Relaxed structures from a DFT study of Si on C's site near the interface of SiO2 on 4H-SiC(11-20)

They can include metastable forms and reference structures, such as a clean host or a free molecule. Learned potentials proposed many of the starting structures, and made any amorphous part.

A periodic cell (C159H8O114Si213, charge +2), relaxed in HSE06:
494
Lattice="10.6618 10.0772 0 -10.6618 10.0772 0 0.455 0.5969 26.1351" pbc="T T T"
C 4.577 7.071 0.646
C -4.137 9.488 0.558
C 6.447 9.515 0.628
Si -7.831 10.208 0.615
C -7.81 12.134 0.589
C 2.831 12.127 0.635
C -2.521 12.201 0.567
C 8.118 12.19 0.553
Si 4.589 5.178 0.722
C -6.087 7.051 0.661
C -0.594 7.198 0.73
Si -4.291 7.59 0.68
Si 6.371 7.624 0.677
Si 8.147 10.285 0.731
Si 1.048 2.612 0.775
C 0.967 4.51 0.794
Si -0.705 5.304 0.836
C -9.556 9.504 0.751
Si 2.838 10.22 0.798
Si -2.5 10.318 0.821
Si -4.317 12.809 0.79
Si 6.347 12.79 0.807
C 0.941 14.599 0.778
C -4.304 14.674 0.832
Si 4.596 15.236 0.76
Si -0.737 15.441 0.814
C -0.594 17.297 0.753
C -4.303 4.581 0.862
Si 1.098 12.752 0.882
Si 1.193 17.742 0.9
Si 1.166 7.729 0.967
C 1.084 9.622 1.155
Si 0.153 0.164 2.229
Si -1.616 2.726 2.167
C 3.716 4.54 2.246
C -3.361 7.108 2.246
C 7.29 7.109 2.235
C -6.95 9.599 2.182
C 3.778 9.564 2.24
C 9.04 9.657 2.242
Si -5.179 10.211 2.17
Si 5.518 10.208 2.2
Si -6.945 12.73 2.189
Si -1.651 12.844 2.188
C 0.142 2.049 2.27
C -1.6 4.633 2.317
Si 1.945 5.142 2.296
Si -3.384 5.219 2.347
Si -6.919 7.696 2.254
Si 3.781 7.67 2.253
Si -1.594 7.789 2.263
C -1.669 9.67 2.319
C -5.174 12.1 2.261
C 5.474 12.095 2.287
C 0.1 12.18 2.28
Si 3.709 12.7 2.255
C 3.694 14.591 2.275
C -1.624 14.715 2.294
Si 1.937 15.237 2.323
Si -3.403 15.31 2.331
Si -1.594 17.851 2.251
C 2.037 7.012 2.364
C 2.004 17.099 2.378
Si 0.057 10.337 2.638
C -4.324 9.607 3.743
Si -7.835 10.236 3.748
C -7.844 12.128 3.74
C -2.525 12.168 3.746
C 8.154 12.165 3.734
Si 1.036 2.674 3.802
C -4.292 4.565 3.834
C 1.057 4.56 3.828
Si -0.685 5.249 3.835
Si 4.601 5.183 3.799
C -6.033 7.083 3.78
C 4.646 7.08 3.791
C -0.626 7.214 3.786
Si -4.27 7.723 3.787
Si 6.411 7.727 3.787
C -9.606 9.604 3.762
C 6.404 9.608 3.751
Si 2.845 10.019 3.799
Si -2.585 10.274 3.821
Si 8.165 10.27 3.78
C 2.746 12.012 3.764
Si -4.305 12.759 3.802
Si 1.018 12.778 3.838
Si 6.372 12.752 3.808
C -4.293 14.644 3.826
C 1.037 14.646 3.836
Si -0.737 15.302 3.834
Si 4.597 15.26 3.809
C -0.724 17.195 3.795
Si 1.058 17.794 3.837
Si 1.269 7.766 3.86
Si 0.028 10.339 5.208
C 0.149 2.058 5.326
Si -1.619 2.703 5.3
C -1.61 4.602 5.333
C 3.717 4.558 5.328
C -3.373 7.106 5.309
C 7.278 7.105 5.324
Si -6.947 7.718 5.316
Si -1.603 7.755 5.326
C -6.967 9.606 5.295
C -1.696 9.637 5.333
C 3.759 9.575 5.345
C 9.044 9.625 5.31
Si -10.503 10.244 5.315
Si -5.204 10.24 5.305
Si 5.51 10.236 5.309
C -5.187 12.13 5.323
C 5.474 12.125 5.324
Si 3.684 12.714 5.309
Si -6.961 12.75 5.303
Si -1.66 12.8 5.323
C 3.695 14.618 5.32
C -1.636 14.674 5.345
Si -1.614 17.814 5.333
Si -3.392 5.21 5.352
Si 1.95 5.18 5.36
C 1.997 7.06 5.391
Si 3.763 7.691 5.355
C 0.108 12.198 5.351
Si -3.408 15.291 5.355
Si 1.934 15.282 5.361
C 1.942 17.173 5.355
C 1.02 9.625 6.726
C -6.058 7.089 6.837
C -0.722 7.111 6.85
Si -4.285 7.724 6.849
C -4.316 9.613 6.841
C 6.386 9.614 6.847
Si -7.855 10.242 6.844
Si 2.808 10.236 6.832
C -7.855 12.135 6.834
C 2.797 12.128 6.842
C 8.144 12.151 6.834
Si 1.032 2.682 6.872
C -4.29 4.573 6.869
C 1.04 4.569 6.877
Si -0.729 5.215 6.874
Si 4.603 5.194 6.874
C 4.632 7.082 6.871
Si 1.05 7.73 6.856
Si 6.393 7.726 6.866
C -9.627 9.615 6.853
Si -2.551 10.258 6.871
Si 8.155 10.254 6.852
C -2.537 12.148 6.85
Si -4.308 12.764 6.87
Si 1.026 12.777 6.884
Si 6.364 12.762 6.864
C -4.29 14.649 6.876
C 1.038 14.659 6.882
Si -0.736 15.294 6.88
Si 4.594 15.269 6.861
C -0.728 17.186 6.862
Si 1.046 17.805 6.88
Si 0.132 10.254 8.343
C 0.136 2.065 8.404
Si -1.636 2.693 8.389
C -1.626 4.581 8.392
C 3.7 4.572 8.395
Si -3.401 5.208 8.403
Si 1.929 5.211 8.408
C -3.394 7.103 8.376
C 1.933 7.113 8.392
C 7.275 7.103 8.392
Si -6.952 7.722 8.376
Si -1.622 7.731 8.387
Si 3.712 7.722 8.385
C -6.971 9.61 8.376
C -1.639 9.62 8.375
C 3.689 9.61 8.371
C 9.031 9.621 8.385
Si -5.202 10.245 8.385
Si 5.471 10.245 8.381
C -5.199 12.139 8.396
C 0.132 12.143 8.402
C 5.469 12.139 8.392
Si -6.974 12.761 8.381
Si -1.642 12.772 8.394
Si 3.692 12.759 8.382
C 3.702 14.647 8.39
C -1.627 14.657 8.398
Si -3.4 15.286 8.409
Si 1.93 15.288 8.415
C 1.936 17.181 8.402
Si -1.618 17.81 8.4
Si 0.141 20.327 8.396
C -4.292 4.576 9.932
C 1.039 4.581 9.94
Si -0.734 5.212 9.925
Si 4.595 5.205 9.933
C -6.057 7.096 9.892
C -0.727 7.106 9.914
C 4.604 7.098 9.904
Si -4.284 7.728 9.911
Si 1.043 7.733 9.925
Si 6.377 7.729 9.922
C -9.64 9.623 9.93
C -4.306 9.618 9.911
C 1.02 9.624 9.89
C 6.353 9.618 9.917
Si -7.866 10.243 9.916
Si -2.531 10.25 9.917
Si 2.799 10.242 9.912
Si 8.13 10.25 9.92
C -7.87 12.135 9.9
C -2.536 12.144 9.921
C 2.794 12.134 9.901
C 8.127 12.145 9.92
Si -4.312 12.766 9.94
Si 6.352 12.765 9.94
C -4.292 14.654 9.937
C 1.039 14.653 9.943
Si -0.733 15.289 9.93
Si 4.596 15.28 9.928
C -0.725 17.183 9.925
Si 1.044 17.809 9.935
Si 1.021 2.692 9.951
Si 1.022 12.765 9.953
C -3.371 7.106 11.431
C 7.289 7.107 11.445
Si -6.95 7.715 11.42
Si 3.712 7.716 11.43
C -6.977 9.605 11.445
C -1.647 9.623 11.442
C 3.682 9.605 11.448
Si -5.215 10.255 11.446
Si -6.989 12.76 11.431
Si 3.674 12.758 11.434
C 0.115 2.084 11.504
Si -1.654 2.694 11.461
C -1.621 4.582 11.451
C 3.702 4.565 11.459
Si -3.397 5.209 11.464
Si 1.937 5.215 11.476
C 1.937 7.109 11.452
Si -1.603 7.737 11.453
C 9.011 9.625 11.45
Si 0.125 10.261 11.451
Si 5.446 10.254 11.453
C -5.214 12.146 11.474
C 5.45 12.145 11.476
C 0.116 12.159 11.504
Si -1.654 12.772 11.459
C 3.702 14.64 11.456
C -1.621 14.659 11.454
Si -3.397 15.288 11.469
Si 1.937 15.288 11.479
C 1.938 17.182 11.456
Si -1.604 17.816 11.461
Si 0.123 20.34 11.47
C -6.005 7.038 12.882
C 4.656 7.039 12.896
Si -4.274 7.743 12.936
C -7.927 12.116 12.902
C 2.737 12.115 12.907
C -4.28 4.573 13.012
C 1.084 4.627 13.043
Si -0.708 5.235 12.965
Si 4.602 5.162 13.003
C -0.702 7.117 12.992
Si 1.078 7.748 13.003
Si 6.389 7.744 12.955
C -4.353 9.633 12.97
C 1.002 9.624 12.986
C 6.306 9.634 12.984
Si -7.896 10.238 12.976
Si -2.575 10.231 12.973
Si 2.768 10.236 12.983
Si 8.085 10.23 12.983
C -2.576 12.127 12.98
C 8.087 12.128 12.99
Si -4.329 12.769 13.03
Si 6.333 12.767 13.035
C -4.28 14.651 13.017
C 1.084 14.701 13.045
Si 4.602 15.239 12.999
Si -0.707 15.312 12.969
C -0.703 17.194 13
Si 1.076 17.825 13.003
C 1.001 19.701 12.998
Si 1.019 2.729 13.055
Si 1.02 12.804 13.059
Si -1.681 2.738 14.436
Si -6.807 7.69 14.37
Si 3.861 7.689 14.392
Si -7.093 12.677 14.424
Si 3.571 12.678 14.429
Si -1.686 12.813 14.425
C -1.625 4.618 14.47
Si -3.377 5.307 14.489
C -3.399 7.166 14.479
C 2.079 7.215 14.524
C 7.264 7.166 14.503
Si -1.64 7.707 14.512
C -6.947 9.531 14.465
C 3.715 9.531 14.482
C -1.674 9.562 14.45
C 8.989 9.561 14.46
Si 0.033 10.222 14.488
Si 10.696 10.228 14.496
C -1.625 14.691 14.472
Si -3.377 15.383 14.498
C 2.076 17.29 14.517
Si -1.637 17.781 14.525
C 0.064 2.048 14.58
C 3.724 4.502 14.58
Si 1.994 5.334 14.59
Si -5.219 10.232 14.553
Si 5.445 10.229 14.574
C -5.305 12.126 14.551
C 0.057 12.118 14.583
C 5.358 12.127 14.562
C 3.725 14.582 14.58
Si 1.994 15.41 14.591
H -2.166 9.941 15.353
H 8.498 9.941 15.363
H -7.784 12.162 15.621
H 2.874 12.169 15.626
O -5.913 7.273 15.703
O 4.757 7.274 15.728
O -4.236 5.021 15.849
O 0.961 5.075 15.815
O -0.967 6.933 15.839
O -7.601 9.49 15.772
O -4.466 9.478 15.802
O 0.561 9.472 15.838
O 3.058 9.484 15.789
O 6.199 9.473 15.825
O -5.188 12.772 15.848
O 0.964 15.138 15.818
O -0.961 16.998 15.847
O 0.563 19.557 15.845
Si -0.645 5.327 15.901
Si -4.383 7.834 15.925
Si 1.782 8.418 15.949
O -2.22 12.42 15.94
O 5.474 12.779 15.857
O -4.237 15.091 15.856
Si -0.642 15.39 15.907
Si 1.786 18.503 15.933
O 0.348 2.449 15.964
Si 6.29 7.83 15.968
O 8.47 12.425 15.962
O 0.323 12.505 15.977
Si -5.677 14.357 15.978
Si 4.986 14.366 15.979
Si -0.955 2.824 16.926
Si -0.994 12.88 16.921
O -1.051 4.439 17.205
O -1.055 14.495 17.209
O 1.644 7.641 17.35
O 1.655 17.715 17.324
O 4.34 4.583 17.417
O -3.768 7.509 17.386
O 6.913 7.505 17.436
O 4.345 14.682 17.419
O -0.927 2.096 18.333
O -1.039 12.125 18.317
Si -3.607 8.131 18.868
Si 7.115 8.141 18.922
Si 1.662 17.875 18.919
Si 1.678 7.778 18.951
O -2.155 8.851 18.995
O 8.55 8.899 18.996
Si -6.133 14.33 18.974
Si 4.496 14.339 18.977
O -4.902 9.079 19.118
O 5.792 9.057 19.146
O -7.425 7.984 19.264
O 3.252 8.005 19.265
O -6.587 12.826 19.274
O 4.06 12.826 19.251
O 0.574 19.004 19.327
O 0.546 8.872 19.368
O -4.575 14.448 19.365
O 6.039 14.446 19.414
O -7.09 10.393 19.629
O 3.61 10.399 19.636
O 1.352 6.455 19.833
O 1.28 16.538 19.762
Si -1.341 2.145 19.886
O 3.667 5.24 19.89
Si -6.339 9.013 19.852
Si 4.351 9.013 19.864
Si -1.419 12.164 19.876
O 3.582 15.298 19.877
O -3.657 7.029 20.032
Si -0.912 9.178 19.991
Si -0.868 19.312 19.996
O -2.955 12.541 20.148
O 7.768 12.588 20.071
O 1.722 2.095 20.244
O 7.149 7.11 20.161
Si -7.373 11.823 20.232
Si 3.297 11.825 20.223
O 1.721 12.166 20.191
O -1.048 10.715 20.446
O 9.658 10.767 20.45
Si -3.817 13.809 20.638
Si 6.853 13.773 20.636
O -0.559 13.255 20.698
O -0.516 3.22 20.759
Si 2.425 5.707 20.798
Si 2.334 15.805 20.751
Si 0.937 13.099 21.229
Si 0.972 3.02 21.328
O -3.005 4.904 21.339
O -2.949 14.969 21.333
O -1.049 8.37 21.39
O -6.111 8.648 21.416
O 4.566 8.673 21.429
O 1.592 14.548 21.448
O -0.947 18.523 21.397
O 1.683 4.455 21.481
Si -3.735 6.33 21.471
Si -3.507 16.457 21.598
O -6.925 11.838 21.787
O 3.705 11.871 21.789
O 5.855 13.24 21.766
O -4.877 13.373 21.759
O -5.256 6.235 22.018
O 3.011 6.625 22.005
O 2.85 16.756 21.964
O 5.651 6.408 22.216
Si -6.386 7.35 22.341
Si 4.382 7.397 22.396
O -2.996 7.172 22.621
Si -5.666 12.31 22.647
Si -1.885 8.294 22.745
Si 4.999 12.242 22.663
O 0.988 12.394 22.717
O -2.543 17.088 22.733
O 1.02 2.304 22.794
Si -1.671 18.441 22.826
O 5.867 10.952 23.036
O -4.702 11.056 22.956
O 7.989 9.575 23.175
O -2.528 9.671 23.263
O -6.301 7.821 23.889
O 4.329 7.94 23.924
Si -3.452 10.812 23.914
O -0.905 7.813 23.956
Si 7.175 10.722 23.957
O -2.496 12.117 24.001
O 8.043 12.092 23.98
O 4.522 12.939 24.04
O -6.122 12.951 24.047
O -0.525 18.354 23.977
O -0.617 3.74 24.082
Si 0.909 13.234 24.059
Si 0.87 3.114 24.178
O -0.544 13.849 24.205
O 2.233 4.007 24.37
O 2.238 14.044 24.435
O -3.045 4.554 24.474
O -3.031 14.643 24.462
O 0.88 9.541 24.645
Si -2.011 3.28 24.779
Si -1.994 13.412 24.823
Si 3.651 3.649 25.132
Si -0.37 8.579 25.213
Si 3.698 13.693 25.169
Si -6.692 8.308 25.371
Si 3.947 8.372 25.414
O 6.465 10.447 25.423
O -4.104 10.473 25.373
Si -0.34 19.053 25.412
O 4.34 5.072 25.543
O -3.168 7.381 25.506
O 7.48 7.418 25.486
O -6.752 9.947 25.485
O 9.181 10.119 25.545
O 0.884 12.265 25.485
Si -2.876 15.882 25.532
O 0.998 20.009 25.543
O 0.783 2.432 25.649
Si -2.864 5.756 25.56
O 3.765 10.011 25.582
O 4.342 15.123 25.579
O -1.257 5.608 25.746
O -0.994 10.254 25.74
H -4.594 12.959 25.736
O -1.272 15.713 25.716
O 2.487 17.789 25.727
O 2.45 7.812 25.78
Si 0.681 10.669 25.781
H 6.018 12.966 25.773
H 1.932 5.516 26.055
H 1.937 15.599 26.057

A periodic cell (C159H8O114Si213, charge +1, net moment 1 μB), relaxed in HSE06:
494
Lattice="10.6618 10.0772 0 -10.6618 10.0772 0 0.455 0.5969 26.1351" pbc="T T T"
C 8.126 12.174 0.545
C -4.105 9.482 0.584
C 6.46 9.504 0.626
Si -7.821 10.203 0.618
C -7.801 12.126 0.592
C 2.851 12.126 0.638
C -2.494 12.181 0.589
Si 4.595 5.172 0.733
C -6.078 7.056 0.656
C 4.576 7.065 0.658
C -0.587 7.18 0.732
Si -4.281 7.586 0.684
Si 6.371 7.612 0.682
Si 8.155 10.271 0.727
Si 1.055 2.602 0.778
C 0.97 4.494 0.794
Si -0.7 5.29 0.84
C -9.546 9.495 0.751
Si 2.859 10.208 0.777
Si -4.291 12.793 0.804
Si 6.357 12.783 0.8
C 0.949 14.576 0.793
C -4.297 14.66 0.842
Si 4.604 15.244 0.752
Si -0.725 15.421 0.827
C -0.585 17.283 0.756
C -4.299 4.574 0.854
Si -2.448 10.292 0.868
Si 1.117 12.723 0.929
Si 1.201 17.733 0.903
Si 1.18 7.717 0.954
C 1.122 9.596 1.13
Si -1.614 2.707 2.16
C -3.367 7.093 2.244
C 7.296 7.096 2.237
C -6.939 9.596 2.183
C 3.79 9.58 2.229
C 9.046 9.646 2.241
Si -10.503 10.231 2.229
Si -5.16 10.203 2.178
Si 5.522 10.206 2.191
Si -6.934 12.723 2.194
Si -1.604 12.804 2.212
C 0.147 2.035 2.269
C 3.718 4.529 2.25
C -1.607 4.599 2.306
Si 1.944 5.134 2.297
Si -3.383 5.208 2.344
Si -6.911 7.695 2.255
Si 3.759 7.683 2.264
Si -1.594 7.764 2.275
C -5.164 12.09 2.268
C 0.144 12.116 2.32
C 5.493 12.095 2.281
Si 3.738 12.731 2.252
C 3.71 14.614 2.265
C -1.609 14.692 2.305
Si 1.945 15.233 2.329
Si -3.389 15.294 2.338
Si -1.59 17.84 2.252
C 2.023 6.994 2.362
C -1.596 9.639 2.357
C 2.011 17.096 2.382
Si 0.237 10.201 2.777
C -4.305 9.602 3.748
C 6.403 9.604 3.747
Si -7.828 10.232 3.749
Si 2.817 10.161 3.743
C -7.84 12.121 3.741
C 8.159 12.152 3.733
Si 1.038 2.665 3.801
C 1.046 4.544 3.824
C -4.29 4.56 3.835
Si -0.715 5.205 3.836
Si 4.601 5.184 3.797
C -6.029 7.087 3.783
C -0.705 7.103 3.791
C 4.641 7.081 3.787
Si -4.264 7.719 3.789
Si 6.405 7.723 3.783
Si 1.125 7.754 3.809
C -9.601 9.598 3.763
Si -2.547 10.255 3.827
Si 8.164 10.261 3.778
C 2.816 12.116 3.768
C -2.512 12.154 3.757
Si 6.379 12.748 3.807
Si -4.291 12.75 3.806
Si 1.045 12.776 3.85
C -4.291 14.638 3.83
C 1.044 14.651 3.845
Si -0.729 15.296 3.84
Si 4.604 15.268 3.81
C -0.721 17.191 3.797
Si 1.061 17.79 3.838
Si 0.033 10.331 5.202
C 0.151 2.05 5.327
Si -1.621 2.686 5.305
C -1.621 4.571 5.346
C 3.708 4.561 5.323
Si 1.936 5.193 5.344
C -3.388 7.096 5.321
C 7.275 7.103 5.322
Si -6.943 7.719 5.319
Si -1.617 7.734 5.325
Si 3.723 7.714 5.321
C -6.961 9.606 5.297
C 3.723 9.599 5.305
C 9.044 9.62 5.31
Si -10.502 10.239 5.314
Si -5.194 10.238 5.305
Si 5.488 10.237 5.294
C -5.185 12.129 5.325
C 5.485 12.128 5.327
Si 3.708 12.749 5.311
Si -6.96 12.752 5.3
Si -1.645 12.794 5.328
C 3.708 14.644 5.333
Si -1.617 17.809 5.332
Si -3.395 5.201 5.355
C 1.957 7.081 5.351
C -1.699 9.62 5.356
C 0.119 12.204 5.367
C -1.635 14.673 5.35
Si -3.406 15.289 5.355
Si 1.94 15.287 5.366
C 1.944 17.177 5.36
C 1.017 9.628 6.736
C -6.06 7.097 6.847
C 4.608 7.095 6.848
Si 1.041 7.736 6.839
C -4.319 9.613 6.85
C 6.373 9.613 6.837
Si -7.853 10.243 6.842
Si 2.8 10.245 6.813
Si 8.146 10.247 6.848
C -7.854 12.135 6.834
C 2.803 12.14 6.838
C 8.143 12.14 6.841
Si 1.032 2.683 6.867
C -4.291 4.571 6.876
C 1.038 4.569 6.872
Si -0.733 5.208 6.871
Si 4.593 5.203 6.862
C -0.73 7.104 6.852
Si -4.288 7.726 6.853
Si 6.377 7.727 6.854
C -9.626 9.614 6.855
Si -2.551 10.251 6.873
C -2.535 12.146 6.854
Si -4.306 12.764 6.868
Si 1.029 12.782 6.886
Si 6.367 12.759 6.865
C -4.297 14.652 6.875
C 1.042 14.666 6.889
Si -0.735 15.293 6.88
Si 4.598 15.28 6.868
C -0.729 17.186 6.864
Si 1.046 17.805 6.881
Si 0.133 10.254 8.339
C 0.137 2.065 8.404
Si -1.636 2.69 8.389
C -1.628 4.578 8.395
C 3.698 4.576 8.391
Si -3.401 5.208 8.404
Si 1.925 5.214 8.4
C -3.396 7.103 8.381
C 1.927 7.114 8.382
C 7.266 7.104 8.385
Si -6.954 7.726 8.38
Si -1.623 7.73 8.386
Si 3.704 7.727 8.371
C -6.973 9.613 8.38
C -1.64 9.62 8.383
C 3.685 9.615 8.361
C 9.027 9.619 8.384
Si -5.203 10.247 8.386
Si 5.465 10.245 8.373
C -5.2 12.141 8.398
C 0.133 12.145 8.407
C 5.468 12.139 8.394
Si -6.974 12.765 8.377
Si -1.641 12.77 8.393
Si 3.691 12.761 8.378
C -1.629 14.658 8.399
C 3.702 14.651 8.396
Si -3.404 15.287 8.405
Si 1.931 15.291 8.418
C 1.935 17.184 8.407
Si -1.624 17.809 8.395
Si 0.139 20.327 8.393
Si 1.02 2.694 9.948
C -4.293 4.576 9.935
C 1.038 4.582 9.938
Si -0.735 5.212 9.923
Si 4.592 5.208 9.925
C -6.058 7.098 9.897
C -0.728 7.106 9.915
C 4.599 7.101 9.895
Si -4.285 7.729 9.911
Si 1.041 7.734 9.917
Si 6.373 7.729 9.914
C -9.644 9.624 9.931
C -4.308 9.619 9.914
C 1.018 9.625 9.892
C 6.35 9.619 9.913
Si -7.868 10.245 9.915
Si -2.53 10.25 9.918
Si 2.796 10.244 9.903
Si 8.127 10.249 9.916
C -7.87 12.137 9.899
C -2.537 12.144 9.924
C 2.794 12.136 9.901
C 8.126 12.144 9.922
Si -4.312 12.767 9.938
Si 6.351 12.765 9.938
C -4.295 14.656 9.936
C 1.037 14.655 9.946
Si -0.735 15.289 9.928
Si 4.595 15.282 9.929
C -0.729 17.183 9.924
Si 1.04 17.811 9.934
Si 1.021 12.766 9.952
C -3.372 7.106 11.433
C 1.936 7.109 11.449
C 7.286 7.108 11.441
Si -6.952 7.716 11.42
Si 3.71 7.717 11.422
C -6.98 9.606 11.446
C -1.648 9.624 11.446
C 3.68 9.606 11.444
C 9.009 9.625 11.449
Si -5.216 10.256 11.445
Si 0.125 10.261 11.449
Si 5.444 10.254 11.448
Si -6.99 12.762 11.428
Si 3.673 12.759 11.431
C 0.114 2.085 11.505
Si -1.656 2.694 11.46
C -1.622 4.582 11.452
C 3.701 4.566 11.456
Si -3.398 5.21 11.463
Si 1.936 5.216 11.471
Si -1.603 7.738 11.451
Si 10.783 10.263 11.468
C -5.215 12.147 11.475
C 5.449 12.145 11.477
C 0.115 12.16 11.507
Si -1.655 12.771 11.458
C 3.701 14.641 11.459
C -1.623 14.659 11.455
Si -3.399 15.289 11.465
Si 1.936 15.289 11.478
C 1.936 17.183 11.457
Si -1.607 17.816 11.458
C -6.006 7.038 12.884
C 4.654 7.04 12.892
Si -4.274 7.744 12.935
Si 6.387 7.744 12.949
C -7.928 12.117 12.902
C 2.736 12.115 12.907
C -4.281 4.573 13.014
C 1.084 4.628 13.042
Si -0.708 5.236 12.963
Si 4.601 5.163 12.999
C -0.702 7.117 12.993
Si 1.078 7.748 12.999
C -4.354 9.634 12.972
C 1.002 9.624 12.986
C 6.305 9.634 12.981
Si -7.897 10.239 12.975
Si -2.575 10.231 12.974
Si 2.768 10.236 12.978
Si 8.084 10.231 12.98
C -2.577 12.127 12.983
C 8.086 12.128 12.991
Si -4.33 12.769 13.028
Si 6.332 12.767 13.033
C -4.281 14.652 13.016
C 1.083 14.701 13.047
Si 4.601 15.239 12.999
Si -0.709 15.312 12.967
C -0.705 17.194 12.999
Si 1.074 17.826 13.002
C 0.999 19.703 12.998
Si 1.018 2.73 13.053
Si 1.019 12.803 13.058
Si -1.682 2.738 14.436
Si -6.808 7.691 14.371
Si 3.861 7.689 14.387
Si -7.093 12.678 14.422
Si 3.57 12.678 14.427
Si -1.686 12.813 14.426
C -1.626 4.618 14.47
Si -3.378 5.307 14.489
C -3.4 7.166 14.48
C 2.079 7.215 14.522
C 7.263 7.166 14.499
Si -1.64 7.707 14.512
C -6.948 9.533 14.465
C 3.715 9.531 14.477
C -1.674 9.562 14.452
C 8.988 9.562 14.459
Si 0.034 10.221 14.488
Si 10.695 10.228 14.495
C -1.626 14.692 14.473
Si -3.378 15.383 14.495
C 2.075 17.291 14.517
Si -1.638 17.782 14.522
C 0.063 2.048 14.58
C 3.724 4.504 14.579
Si 1.994 5.335 14.587
Si -5.22 10.233 14.552
Si 5.444 10.229 14.569
C -5.306 12.127 14.55
C 0.058 12.118 14.583
C 5.358 12.126 14.56
C 3.725 14.582 14.581
Si 1.993 15.41 14.59
H -2.165 9.941 15.356
H 8.496 9.941 15.361
H -7.783 12.166 15.621
H 2.877 12.169 15.626
O -5.913 7.276 15.706
O 4.757 7.275 15.725
O 0.962 5.075 15.814
O -0.967 6.933 15.839
O -7.603 9.492 15.773
O -4.468 9.479 15.803
O 0.561 9.472 15.839
O 3.058 9.486 15.786
O 6.198 9.474 15.822
O -5.186 12.772 15.847
O 0.963 15.141 15.819
O -0.964 16.999 15.846
O 0.561 19.557 15.845
O -4.237 5.022 15.85
Si -0.644 5.327 15.899
Si -4.383 7.835 15.924
Si 1.784 8.418 15.946
O -2.217 12.421 15.943
O 5.477 12.778 15.855
O -4.237 15.093 15.855
Si -0.644 15.391 15.906
Si 1.785 18.503 15.932
O 0.348 2.449 15.964
Si 6.29 7.831 15.964
O 8.47 12.426 15.963
O 0.326 12.507 15.976
Si -5.676 14.357 15.976
Si 4.987 14.364 15.979
Si -0.955 2.824 16.926
Si -0.989 12.881 16.921
O -1.049 4.44 17.206
O -1.054 14.496 17.209
O 1.65 7.641 17.349
O 1.657 17.714 17.322
O 4.345 4.579 17.418
O -3.763 7.51 17.384
O 6.917 7.508 17.431
O 4.349 14.676 17.42
O -0.928 2.098 18.334
O -1.026 12.125 18.317
Si 1.687 7.778 18.95
Si -3.6 8.126 18.868
Si 7.123 8.137 18.918
Si 1.67 17.872 18.917
O -2.146 8.841 19
O 8.559 8.896 18.995
Si -6.124 14.327 18.975
Si 4.502 14.336 18.979
O -4.892 9.077 19.119
O 5.802 9.053 19.148
O -7.416 7.986 19.256
O 3.26 8.007 19.262
O -6.58 12.825 19.281
O 4.052 12.829 19.26
O 0.582 19.001 19.327
O 0.553 8.869 19.369
O -4.567 14.443 19.366
O 6.048 14.431 19.408
O -7.077 10.392 19.628
O 3.626 10.4 19.64
O 1.362 6.453 19.831
O 1.292 16.535 19.759
Si -1.334 2.141 19.889
O 3.676 5.242 19.887
Si -6.33 9.01 19.851
Si 4.361 9.01 19.867
Si -1.407 12.161 19.877
O 3.6 15.309 19.875
O -3.656 7.018 20.026
Si -0.904 9.172 19.997
Si -0.86 19.307 19.997
O -2.945 12.537 20.14
O 7.776 12.582 20.083
O 7.161 7.1 20.152
Si -7.358 11.818 20.242
Si 3.301 11.82 20.234
O 1.723 12.148 20.203
O 1.736 2.086 20.253
O -1.04 10.71 20.444
O 9.669 10.763 20.448
Si -3.807 13.801 20.638
Si 6.857 13.768 20.64
O -0.549 13.252 20.7
Si 2.345 15.802 20.749
O -0.504 3.215 20.758
Si 2.434 5.705 20.797
Si 0.945 13.091 21.239
Si 0.983 3.014 21.333
O -3.001 4.901 21.337
O -2.936 14.962 21.327
O -1.036 8.367 21.396
O -6.105 8.644 21.414
O 4.577 8.665 21.429
O 1.609 14.54 21.436
O -0.937 18.518 21.397
O 1.693 4.451 21.475
Si -3.73 6.328 21.472
Si -3.497 16.45 21.591
O -6.903 11.825 21.793
O 3.712 11.864 21.798
O 5.851 13.242 21.765
O -4.862 13.36 21.76
O -5.251 6.233 22.018
O 3.02 6.622 22.003
O 2.855 16.755 21.961
O 5.658 6.395 22.199
Si -6.38 7.348 22.344
Si 4.394 7.387 22.398
O -2.989 7.174 22.613
Si 5.006 12.241 22.672
Si -5.647 12.302 22.66
O 0.993 12.394 22.724
O -2.538 17.084 22.726
O 1.033 2.299 22.795
Si -1.873 8.291 22.754
Si -1.662 18.435 22.827
O 5.883 10.954 23.032
O -4.682 11.053 22.98
O 8 9.572 23.167
O -2.515 9.668 23.265
O -6.297 7.823 23.888
O 4.355 7.92 23.924
Si -3.425 10.811 23.936
O -0.903 7.799 23.963
Si 7.19 10.72 23.956
O -2.469 12.114 24.005
O 8.06 12.089 23.969
O 4.532 12.939 24.046
O -6.109 12.952 24.05
O -0.517 18.342 23.976
O -0.603 3.734 24.08
Si 0.921 13.22 24.079
Si 0.882 3.108 24.183
O -0.528 13.848 24.218
O 2.246 3.999 24.368
O 2.25 14.04 24.428
O -3.034 4.548 24.469
O -3.014 14.628 24.475
O 0.877 9.528 24.634
Si -1.999 3.275 24.779
Si -1.971 13.4 24.845
Si 3.662 3.644 25.14
Si -0.365 8.57 25.222
Si 3.702 13.693 25.177
Si -6.684 8.308 25.373
Si 3.958 8.358 25.412
O 6.484 10.443 25.419
O -4.064 10.475 25.397
Si -0.331 19.038 25.415
O 4.352 5.066 25.548
O -3.161 7.376 25.505
O 7.479 7.402 25.489
O -6.744 9.948 25.482
O 9.193 10.107 25.54
O 0.897 12.246 25.483
Si -2.869 15.868 25.546
O 1.006 19.996 25.543
O 0.796 2.419 25.648
Si -2.856 5.751 25.56
O 3.797 9.999 25.558
O 4.348 15.127 25.573
O -1.25 5.595 25.744
H -4.565 12.947 25.747
O -1.264 15.705 25.729
O 2.497 17.783 25.727
O 2.461 7.792 25.761
O -0.98 10.237 25.752
Si 0.701 10.65 25.788
H 6.028 12.959 25.768
H 1.934 5.505 26.057
H 1.945 15.565 26.066
